Relaxed structures from a DFT study of a Ge dangling bond (backed by two Ge and one O) near the interface of Al2O3 on Ge(001)

They can include metastable forms and reference structures, such as a clean host or a free molecule. Learned potentials proposed many of the starting structures, and made any amorphous part.

A reaction's end (Al52Ge96H5O90, charge +1), relaxed in r2SCAN:
243
Lattice="11.3521 0 0 0 11.3521 0 0.9681 0.4424 29.8057" pbc="T T T"
O 8.464 8.772 0.055
Ge 4.965 10.627 0.447
Ge 4.315 4.269 0.544
Ge 2.032 1.98 0.564
Ge 7.444 1.441 0.682
Ge 10.465 4.805 0.8
Ge 7.395 7.481 0.806
Ge 9.811 9.721 0.884
Ge 0.916 6.452 0.974
Ge 3.306 0.346 1.944
Ge 5.938 2.961 1.921
Ge 0.236 3.001 1.963
Ge 5.769 8.821 1.986
Ge 2.984 5.72 2.063
Ge 8.749 5.875 2.118
Ge 0.155 8.484 2.117
Ge 8.711 0.074 2.205
Ge 1.7 10.128 3.252
Ge 10.224 1.537 3.431
Ge 7.276 4.421 3.401
Ge 4.412 7.272 3.369
Ge 4.603 1.626 3.527
Ge 1.674 4.274 3.537
Ge 7.275 10.013 3.559
Ge 10.106 7.235 3.653
Ge 0.313 0.132 4.816
Ge 8.752 2.987 4.806
Ge 5.879 5.864 4.812
Ge 3.033 8.701 4.797
Ge 5.935 0.147 4.933
Ge 0.245 5.758 4.907
Ge 3.121 2.944 4.953
Ge 8.703 8.657 5.002
Ge 1.688 1.517 6.322
Ge 7.375 1.574 6.298
Ge 4.511 4.44 6.29
Ge 10.163 4.364 6.289
Ge 7.29 7.208 6.337
Ge 1.65 7.252 6.262
Ge 4.474 10.069 6.269
Ge 10.202 10.106 6.28
Ge 8.801 0.166 7.713
Ge 5.938 3.002 7.692
Ge 11.593 2.961 7.696
Ge 3.084 5.847 7.69
Ge 8.76 5.792 7.703
Ge 5.89 8.668 7.705
Ge 11.584 8.652 7.693
Ge 3.101 11.461 7.726
Ge 4.528 1.555 9.119
Ge 10.206 1.567 9.143
Ge 1.667 4.403 9.104
Ge 7.37 4.381 9.122
Ge 10.171 7.224 9.129
Ge 4.494 7.251 9.116
Ge 1.664 10.055 9.104
Ge 7.35 10.082 9.107
Ge 3.061 2.945 10.52
Ge 8.777 2.969 10.549
Ge 5.954 5.835 10.475
Ge 3.066 8.649 10.515
Ge 8.753 8.655 10.539
Ge 11.643 11.497 10.514
Ge 5.979 0.172 10.553
Ge 11.619 5.82 10.551
Ge 4.533 4.4 11.824
Ge 4.485 10.085 11.878
Ge 10.202 10.115 11.893
Ge 1.663 1.527 12.011
Ge 7.413 1.566 12.024
Ge 10.227 4.351 11.956
Ge 7.323 7.221 11.959
Ge 1.673 7.275 11.982
Ge 5.915 3.053 13.304
Ge 3.154 5.783 13.258
Ge 8.806 5.788 13.321
Ge 5.849 8.678 13.306
Ge 11.604 8.772 13.356
Ge 3.124 11.443 13.395
Ge 8.928 11.514 13.421
Ge 11.536 2.875 13.461
Ge 1.788 4.318 14.643
Ge 7.336 10.091 14.612
Ge 4.647 1.498 14.719
Ge 10.181 7.303 14.68
Ge 7.438 4.328 14.766
Ge 4.464 7.208 14.75
Ge 1.633 10.158 14.915
Ge 10.124 1.619 15.144
Ge 11.755 5.886 15.835
Ge 6.447 0.507 15.98
Ge 6.256 6.061 15.983
Ge 8.557 8.576 16.019
Ge 3.111 2.797 16.089
Ge 2.779 8.369 16.145
Ge 7.952 2.478 16.347
Ge 0.578 0.445 16.561
O 7.465 7.239 16.674
O 1.492 7.07 16.819
H 11.036 5.203 17.011
O 1.785 1.905 17.079
O 6.39 3.144 17.364
O 3.6 9.135 17.45
O 9.125 9.493 17.366
H 5.93 11.54 17.371
O 3.591 3.55 17.636
O 5.778 5.85 17.713
O 8.732 2.346 18.03
O 11.725 11.01 18.083
O 6.5 9.161 18.192
Al 5.264 4.222 18.383
Al 6.62 7.349 18.53
Al 1.876 3.146 18.561
Al 1.02 6.774 18.583
Al 4.801 9.177 18.67
O 1.71 5.1 18.814
Al 7.078 2.427 18.954
O 11.446 3.073 18.956
Al 8.369 9.371 18.97
O 5.794 1.31 19.229
O 1.309 8.337 19.194
O 10.78 6.224 19.324
O 8.157 7.579 19.392
Al 11.726 9.786 19.374
Al 9.906 2.24 19.496
O 5.074 7.676 19.556
O 6.647 3.965 19.719
O 4.387 4.756 19.827
O 10.088 9.173 19.825
O 4.481 10.4 19.909
Al 11.241 4.594 20.013
O 7.735 10.673 20.017
O 2.512 3.006 20.224
Al 6.047 11.301 20.186
O 8.151 1.893 20.312
Al 2.733 4.931 20.331
Al 9.815 7.445 20.317
O 10.316 0.713 20.527
O 9.802 3.754 20.652
O 1.393 10.702 20.691
Al 5.651 4.413 21.121
O 2.995 6.579 21.088
Al 3.13 10.478 21.079
Al 8.617 0.332 21.286
O 1.089 4.974 21.284
Al 4.567 7.499 21.252
Al 11.658 0.445 21.642
Al 8.437 3.134 21.564
O 5.679 6.111 21.688
O 11.213 7.397 21.712
O 8.823 6.981 21.819
Al 2.757 2.384 21.865
Al 1.435 6.621 21.925
O 3.48 0.642 22.035
O 6.271 8.494 22.048
O 3.563 9.012 22.019
O 6.28 11.496 21.973
O 4.618 3.264 22.061
Al 7.111 6.959 22.246
O 1.003 1.889 22.336
O 7.295 4.209 22.321
O 8.851 1.685 22.539
O 8.567 10.352 22.599
Al 10.096 7.111 23.049
Al 6.824 9.877 22.974
Al 4.948 0.601 23.067
O 11.31 10.891 23.155
O 2.608 3.261 23.487
O 1.747 6.713 23.592
Al 4.326 3.451 23.8
Al 3.914 9.08 23.769
O 7.417 6.419 23.922
Al 9.778 10.249 23.929
O 5.21 10.377 23.895
Al 0.942 2.689 24.053
Al 7.144 4.578 24.074
Al 8.9 1.844 24.246
O 10.069 8.467 24.173
O 4.827 1.818 24.337
O 10.423 5.803 24.256
O 10.331 2.895 24.436
O 4.456 7.59 24.378
O 5.333 4.759 24.518
O 7.403 2.762 24.559
Al 1.083 10.91 24.556
Al 0.823 5.929 24.737
O 7.293 9.097 24.674
O 2.631 9.996 24.686
O 9.051 11.572 24.967
O 1.374 1.224 25.073
O 0.923 4.239 25.191
Al 7.698 7.444 25.327
Al 9.962 4.405 25.394
Al 4.926 6.323 25.408
O 11.278 10.071 25.61
O 8.181 4.718 25.664
Al 10.757 8.267 25.941
Al 6.577 10.077 25.963
O 6.624 0.462 26.125
Al 5.173 1.5 26.079
O 12.099 7.011 26.156
Al 7.324 3.245 26.31
O 6.365 6.903 26.42
O 9.077 7.628 26.395
Al 3.243 10.135 26.401
O 3.773 0.535 26.542
O 5.016 9.578 26.572
O 2.828 3.063 26.661
O 3.801 5.888 26.722
Al 8.437 11.722 26.719
Al 2.154 1.426 26.793
O 5.671 3.018 26.836
O 8.532 2.176 26.933
Al 0.948 3.829 26.958
O 10.487 4.062 27.053
O 2.832 8.55 27.17
O 7.935 9.982 27.197
Al 2.182 6.792 27.298
H 5.118 8.874 27.263
O 1.717 10.961 27.291
Al 11.269 10.576 27.442
O 11.968 2.168 27.508
O 10.007 0.414 27.567
Al 3.533 4.322 27.609
O 10.706 8.914 27.664
Al 10.163 2.295 27.782
O 1.829 5.056 27.863
Al 8.962 8.685 27.906
Al 6.331 6.902 28.219
O 5.177 8.063 28.732
Al 3.537 8.526 28.824
O 6.042 5.343 28.917
O 7.916 7.52 28.866
H 5.438 10.602 28.905
O 2.621 1.368 29.022
O 2.411 7.205 29.1
Al 2.066 11.085 29.075
H 10.993 5.053 29.168
O 11.707 10.827 29.329
O 9.606 2.598 29.448
O 3.942 3.764 29.399
O 7.283 0.758 29.658
O 3.135 9.933 29.708

A reaction's end (Al52Ge96H5O90, charge +1), relaxed in r2SCAN:
243
Lattice="11.3521 0 0 0 11.3521 0 0.9681 0.4424 29.8057" pbc="T T T"
O 8.533 8.754 0.088
Ge 4.428 4.23 0.48
Ge 2.116 1.984 0.581
Ge 5.179 10.599 0.608
Ge 7.539 1.453 0.711
Ge 10.632 4.879 0.735
Ge 1.106 6.554 0.79
Ge 7.501 7.437 0.842
Ge 9.883 9.7 0.895
Ge 6.017 2.957 1.93
Ge 0.339 3.056 1.95
Ge 3.116 5.761 1.94
Ge 3.409 0.363 1.978
Ge 8.893 5.853 2.111
Ge 0.262 8.475 2.09
Ge 5.942 8.786 2.091
Ge 8.823 0.085 2.212
Ge 1.78 10.132 3.255
Ge 10.326 1.576 3.415
Ge 7.376 4.426 3.39
Ge 4.488 7.26 3.366
Ge 1.806 4.339 3.477
Ge 4.709 1.634 3.557
Ge 10.224 7.231 3.644
Ge 7.42 10.031 3.611
Ge 0.397 0.156 4.807
Ge 8.834 2.991 4.806
Ge 5.969 5.866 4.804
Ge 3.112 8.695 4.793
Ge 3.202 2.978 4.929
Ge 0.357 5.76 4.894
Ge 6.032 0.146 4.958
Ge 8.835 8.654 5.018
Ge 1.774 1.542 6.306
Ge 7.461 1.586 6.311
Ge 4.597 4.448 6.287
Ge 10.251 4.375 6.275
Ge 7.378 7.214 6.327
Ge 1.728 7.258 6.268
Ge 4.551 10.066 6.267
Ge 10.302 10.123 6.29
Ge 3.173 0.118 7.714
Ge 8.877 0.169 7.72
Ge 0.311 2.965 7.69
Ge 6.009 3.006 7.696
Ge 3.161 5.849 7.69
Ge 8.836 5.793 7.695
Ge 0.313 8.659 7.701
Ge 5.965 8.665 7.701
Ge 4.591 1.561 9.117
Ge 10.271 1.576 9.146
Ge 1.73 4.408 9.101
Ge 7.438 4.389 9.12
Ge 10.232 7.232 9.126
Ge 4.562 7.255 9.116
Ge 1.735 10.068 9.104
Ge 7.412 10.085 9.106
Ge 3.113 2.944 10.519
Ge 6.011 5.833 10.475
Ge 11.67 5.819 10.547
Ge 3.124 8.652 10.513
Ge 8.803 8.653 10.54
Ge 0.347 11.498 10.513
Ge 6.032 0.171 10.552
Ge 8.829 2.971 10.55
Ge 4.58 4.401 11.823
Ge 4.531 10.089 11.88
Ge 10.245 10.121 11.888
Ge 1.707 1.528 12.012
Ge 7.456 1.569 12.024
Ge 10.271 4.355 11.958
Ge 7.366 7.221 11.964
Ge 1.715 7.279 11.976
Ge 5.944 3.043 13.31
Ge 3.189 5.782 13.253
Ge 8.841 5.785 13.327
Ge 5.883 8.676 13.308
Ge 11.633 8.769 13.351
Ge 3.155 11.436 13.396
Ge 8.967 11.518 13.42
Ge 11.567 2.867 13.459
Ge 1.815 4.316 14.632
Ge 7.37 10.095 14.603
Ge 4.661 1.494 14.729
Ge 10.203 7.311 14.685
Ge 7.455 4.333 14.77
Ge 4.477 7.217 14.751
Ge 1.645 10.16 14.912
Ge 10.129 1.637 15.149
Ge 11.771 5.878 15.822
Ge 6.461 0.495 15.979
Ge 6.259 6.063 15.977
Ge 8.563 8.576 16.027
Ge 3.11 2.792 16.094
Ge 2.769 8.362 16.146
Ge 7.923 2.486 16.364
Ge 0.563 0.439 16.556
O 7.467 7.238 16.668
O 1.493 7.059 16.822
H 11.043 5.184 16.986
O 1.763 1.909 17.074
O 6.357 3.14 17.366
O 9.098 9.501 17.381
H 5.964 11.526 17.377
O 3.564 9.133 17.462
O 3.569 3.554 17.637
O 5.766 5.849 17.705
O 8.685 2.329 18.047
O 11.7 10.995 18.072
O 6.464 9.151 18.181
Al 5.23 4.227 18.381
Al 6.588 7.345 18.528
Al 1.822 3.141 18.552
Al 0.975 6.754 18.579
Al 4.772 9.174 18.674
O 1.662 5.081 18.803
Al 7.024 2.41 18.965
O 11.391 3.051 18.965
Al 8.327 9.368 18.979
O 5.744 1.285 19.219
O 1.252 8.319 19.192
O 10.732 6.205 19.322
O 8.12 7.573 19.384
Al 11.674 9.771 19.366
Al 9.846 2.218 19.514
O 5.045 7.672 19.559
O 6.594 3.953 19.726
O 4.345 4.771 19.816
O 10.041 9.162 19.835
O 4.434 10.39 19.912
Al 11.179 4.572 20.016
O 7.675 10.65 20.038
O 2.471 3 20.207
Al 5.993 11.294 20.208
O 8.081 1.878 20.331
Al 2.686 4.913 20.321
Al 9.761 7.429 20.316
O 10.233 0.689 20.529
O 9.744 3.732 20.665
O 1.332 10.69 20.681
Al 5.596 4.416 21.122
O 2.931 6.562 21.073
Al 3.069 10.466 21.064
Al 4.5 7.48 21.238
O 1.035 4.953 21.279
Al 8.525 11.66 21.324
Al 11.586 0.431 21.622
Al 8.376 3.117 21.581
O 5.624 6.112 21.695
O 11.141 7.37 21.718
Al 2.695 2.377 21.849
O 8.744 6.959 21.808
Al 1.371 6.604 21.914
O 3.412 0.64 22.008
O 4.542 3.285 22.048
O 3.488 8.978 21.979
O 6.222 11.506 21.99
O 6.211 8.501 22.113
O 0.929 1.887 22.297
O 7.237 4.194 22.346
Al 7.043 6.966 22.275
O 8.783 1.665 22.557
O 8.462 10.335 22.663
Al 10.005 7.085 23.042
Al 4.868 0.593 23.055
Al 6.724 9.871 23.091
O 11.216 10.874 23.124
O 2.542 3.239 23.477
O 1.696 6.697 23.582
Al 3.83 9.049 23.725
Al 4.263 3.456 23.79
O 5.075 10.371 23.876
Al 0.854 2.688 24.006
O 7.361 6.426 23.951
Al 9.708 10.236 23.954
Al 7.089 4.565 24.1
O 10.353 5.767 24.223
O 9.953 8.437 24.172
O 4.796 1.826 24.306
Al 8.832 1.819 24.264
O 10.264 2.876 24.423
O 4.413 7.598 24.395
O 5.278 4.757 24.52
Al 1.004 10.887 24.501
O 7.346 2.738 24.601
O 2.55 10.008 24.593
Al 12.102 5.901 24.701
O 7.113 9.12 24.834
O 1.28 1.211 24.999
O 8.991 11.559 24.998
O 0.851 4.218 25.172
Al 9.914 4.382 25.39
Al 4.89 6.327 25.421
Al 7.62 7.465 25.357
O 11.198 10.044 25.559
O 8.138 4.698 25.681
Al 10.682 8.227 25.921
Al 5.146 1.478 26.042
O 11.977 6.941 26.135
O 6.539 11.729 26.201
Al 6.397 9.97 26.264
Al 3.211 10.133 26.299
O 3.694 0.559 26.43
Al 7.279 3.235 26.353
O 9.011 7.625 26.413
O 6.324 6.879 26.467
Al 2.095 1.434 26.641
O 2.765 3.076 26.625
O 3.769 5.875 26.723
Al 8.365 11.679 26.742
O 5.611 2.992 26.827
O 2.72 8.478 26.879
O 8.468 2.14 26.982
Al 0.912 3.819 26.95
O 10.449 4.018 27.044
O 4.842 9.584 26.953
Al 2.101 6.793 27.242
O 1.666 10.965 27.195
O 7.885 9.959 27.334
Al 11.23 10.544 27.386
O 11.959 2.135 27.483
Al 3.498 4.31 27.588
O 10.689 8.887 27.637
O 9.977 11.734 27.558
Al 10.142 2.259 27.764
O 1.789 5.058 27.862
Al 8.959 8.659 27.939
Al 3.909 8.501 28.248
Al 6.415 6.805 28.271
O 6.273 5.174 28.87
O 2.518 7.383 28.929
O 7.997 7.463 28.919
Al 2.043 11.117 28.934
O 5.238 7.775 29.033
O 2.674 1.337 29.081
H 5.637 10.458 29.094
H 11.006 5.043 29.174
O 3.311 9.943 29.295
O 11.754 10.741 29.289
O 3.983 3.768 29.367
O 9.684 2.582 29.451
H 4.131 10.437 29.478
O 7.376 0.761 29.688

A reaction's end (Al52Ge96H5O90, charge +1), relaxed in r2SCAN:
243
Lattice="11.3521 0 0 0 11.3521 0 0.9681 0.4424 29.8057" pbc="T T T"
O 8.534 8.727 0.061
Ge 4.34 4.252 0.541
Ge 7.187 1.206 0.561
Ge 1.933 2.059 0.631
Ge 4.511 10.44 0.636
Ge 10.539 4.966 0.709
Ge 1.071 6.598 0.812
Ge 7.431 7.454 0.793
Ge 9.899 9.672 0.868
Ge 5.875 2.852 1.886
Ge 5.682 8.677 1.943
Ge 0.157 3.112 1.956
Ge 3.001 5.723 2.014
Ge 8.672 0.035 2.072
Ge 3.107 0.424 2.111
Ge 8.774 5.866 2.108
Ge 0.167 8.443 2.164
Ge 10.143 1.548 3.348
Ge 7.266 4.358 3.327
Ge 1.615 10.111 3.34
Ge 4.378 7.205 3.397
Ge 1.659 4.311 3.509
Ge 7.225 9.988 3.457
Ge 4.582 1.622 3.582
Ge 10.099 7.195 3.674
Ge 0.207 0.147 4.809
Ge 8.713 2.965 4.785
Ge 5.869 5.796 4.787
Ge 3.018 8.676 4.812
Ge 5.932 0.105 4.915
Ge 0.24 5.743 4.929
Ge 3.071 2.958 4.952
Ge 8.657 8.649 4.951
Ge 1.635 1.51 6.299
Ge 7.347 1.553 6.288
Ge 10.137 4.336 6.275
Ge 4.486 4.421 6.293
Ge 1.627 7.243 6.28
Ge 7.267 7.178 6.298
Ge 4.463 10.046 6.266
Ge 10.132 10.098 6.27
Ge 8.76 0.154 7.721
Ge 11.56 2.944 7.697
Ge 5.906 2.976 7.686
Ge 3.067 5.835 7.697
Ge 8.738 5.776 7.683
Ge 5.873 8.635 7.692
Ge 11.543 8.651 7.681
Ge 3.067 11.45 7.698
Ge 4.492 1.536 9.111
Ge 10.177 1.549 9.145
Ge 1.642 4.386 9.1
Ge 7.345 4.365 9.107
Ge 4.478 7.236 9.118
Ge 10.142 7.21 9.118
Ge 1.635 10.048 9.09
Ge 7.319 10.058 9.105
Ge 3.035 2.929 10.518
Ge 8.75 2.958 10.543
Ge 5.935 5.816 10.473
Ge 11.595 5.808 10.544
Ge 3.04 8.64 10.503
Ge 8.729 8.639 10.537
Ge 5.945 11.503 10.545
Ge 11.62 11.484 10.513
Ge 4.512 4.382 11.821
Ge 4.458 10.071 11.877
Ge 10.18 10.1 11.893
Ge 1.638 1.512 12.013
Ge 7.386 1.55 12.014
Ge 10.204 4.338 11.951
Ge 7.302 7.204 11.959
Ge 1.652 7.262 11.974
Ge 5.896 3.036 13.303
Ge 3.134 5.771 13.253
Ge 8.788 5.773 13.321
Ge 5.827 8.664 13.303
Ge 11.588 8.759 13.354
Ge 3.102 11.429 13.397
Ge 8.902 11.503 13.419
Ge 11.512 2.863 13.461
Ge 1.77 4.305 14.64
Ge 7.314 10.077 14.613
Ge 4.629 1.483 14.719
Ge 4.447 7.194 14.747
Ge 10.167 7.289 14.677
Ge 7.426 4.305 14.766
Ge 1.615 10.143 14.918
Ge 10.102 1.609 15.151
Ge 11.74 5.874 15.837
Ge 6.423 0.488 15.989
Ge 6.246 6.048 15.973
Ge 8.547 8.566 16.015
Ge 3.096 2.787 16.088
Ge 2.765 8.354 16.149
Ge 7.925 2.46 16.372
Ge 0.561 0.437 16.562
O 7.463 7.221 16.663
O 1.481 7.054 16.818
H 11.02 5.191 17.012
O 1.768 1.9 17.078
O 6.385 3.122 17.366
O 3.598 9.12 17.447
O 9.125 9.48 17.358
H 5.893 11.528 17.376
O 3.585 3.539 17.631
O 5.771 5.84 17.701
O 8.717 2.321 18.056
O 11.716 11 18.082
O 6.502 9.148 18.173
Al 5.259 4.214 18.379
Al 6.623 7.337 18.521
Al 1.86 3.137 18.565
Al 1.011 6.756 18.587
Al 4.806 9.17 18.662
O 1.703 5.084 18.808
Al 7.073 2.418 18.984
O 11.432 3.059 18.97
Al 8.371 9.364 18.966
O 5.79 1.299 19.24
O 1.3 8.325 19.183
O 10.775 6.204 19.334
O 8.157 7.57 19.384
Al 11.723 9.776 19.374
Al 9.893 2.224 19.525
O 5.085 7.67 19.55
O 6.634 3.971 19.7
O 4.385 4.76 19.816
O 10.086 9.161 19.823
O 4.485 10.386 19.907
Al 11.233 4.576 20.034
O 7.735 10.667 20.006
O 2.511 2.998 20.22
Al 6.048 11.288 20.197
Al 2.733 4.918 20.323
Al 9.811 7.435 20.315
O 8.133 1.895 20.358
O 10.3 0.696 20.538
O 9.809 3.729 20.693
O 1.395 10.699 20.68
Al 5.655 4.419 21.112
O 2.99 6.574 21.061
Al 3.131 10.471 21.075
Al 4.561 7.488 21.238
O 1.094 4.961 21.289
Al 8.581 11.666 21.315
Al 11.662 0.447 21.633
Al 8.462 3.101 21.633
O 5.679 6.114 21.687
O 11.22 7.389 21.712
O 8.822 6.979 21.818
Al 2.767 2.388 21.868
Al 1.443 6.614 21.918
O 3.492 0.645 22.014
O 4.596 3.295 22.05
O 3.554 8.986 21.997
O 6.303 11.496 21.977
O 6.267 8.491 22.09
O 1.016 1.886 22.333
O 7.297 4.215 22.308
Al 7.11 6.96 22.258
O 8.882 1.638 22.584
O 8.536 10.3 22.599
Al 10.099 7.102 23.044
Al 4.955 0.591 23.05
Al 6.799 9.853 23.066
O 11.333 10.872 23.139
O 2.618 3.249 23.515
O 1.799 6.697 23.578
Al 3.907 9.059 23.747
Al 4.346 3.457 23.798
O 7.432 6.422 23.933
Al 9.795 10.216 23.851
O 5.172 10.369 23.871
Al 0.938 2.697 24.05
Al 7.159 4.577 24.07
O 10.465 5.804 24.234
O 10.091 8.469 24.162
O 4.895 1.828 24.297
Al 8.951 1.816 24.31
O 10.381 2.898 24.404
O 4.472 7.611 24.437
O 7.438 2.764 24.499
O 5.342 4.767 24.532
Al 1.1 10.917 24.545
O 2.664 10.055 24.622
Al 0.862 5.94 24.731
O 7.21 9.084 24.792
O 9.151 11.492 24.934
O 1.363 1.239 25.075
O 0.911 4.258 25.234
Al 10.031 4.404 25.381
Al 4.941 6.325 25.45
Al 7.705 7.434 25.355
O 8.245 4.702 25.635
O 11.391 10.032 25.643
Al 10.797 8.27 25.922
Al 5.298 1.469 26.025
O 12.119 7.023 26.132
O 6.695 11.708 26.121
Al 6.516 9.96 26.211
Al 7.439 3.207 26.252
Al 3.337 10.218 26.317
O 3.799 0.644 26.449
O 9.123 7.611 26.377
O 6.401 6.852 26.467
O 8.7 2.062 26.643
Al 8.537 11.583 26.648
Al 2.167 1.477 26.751
O 5.832 2.948 26.796
O 2.786 3.149 26.77
O 3.806 5.939 26.78
O 4.974 9.638 26.92
Al 0.932 3.877 27.018
O 2.839 8.605 26.996
O 10.47 4.049 27.078
Al 2.189 6.931 27.306
O 7.999 9.916 27.278
O 1.828 11.008 27.292
O 11.968 2.179 27.522
Al 11.398 10.51 27.465
O 10.082 11.668 27.607
Al 10.165 2.222 27.728
Al 3.433 4.44 27.707
O 10.78 8.86 27.671
O 1.769 5.186 27.923
Al 9.049 8.616 27.921
Al 6.455 6.783 28.267
Al 4.092 8.685 28.328
H 4.683 1.384 28.649
H 5.391 1.603 28.69
O 6.157 5.19 28.913
O 8.071 7.391 28.869
O 2.608 7.518 29.016
Al 2.307 11.056 29.035
O 2.551 1.399 29.135
O 5.386 7.852 29.055
O 9.229 2.437 29.249
H 10.914 5.062 29.16
O 3.84 10.199 29.379
O 11.976 10.604 29.351
O 3.871 3.833 29.451
O 6.939 11.729 29.763
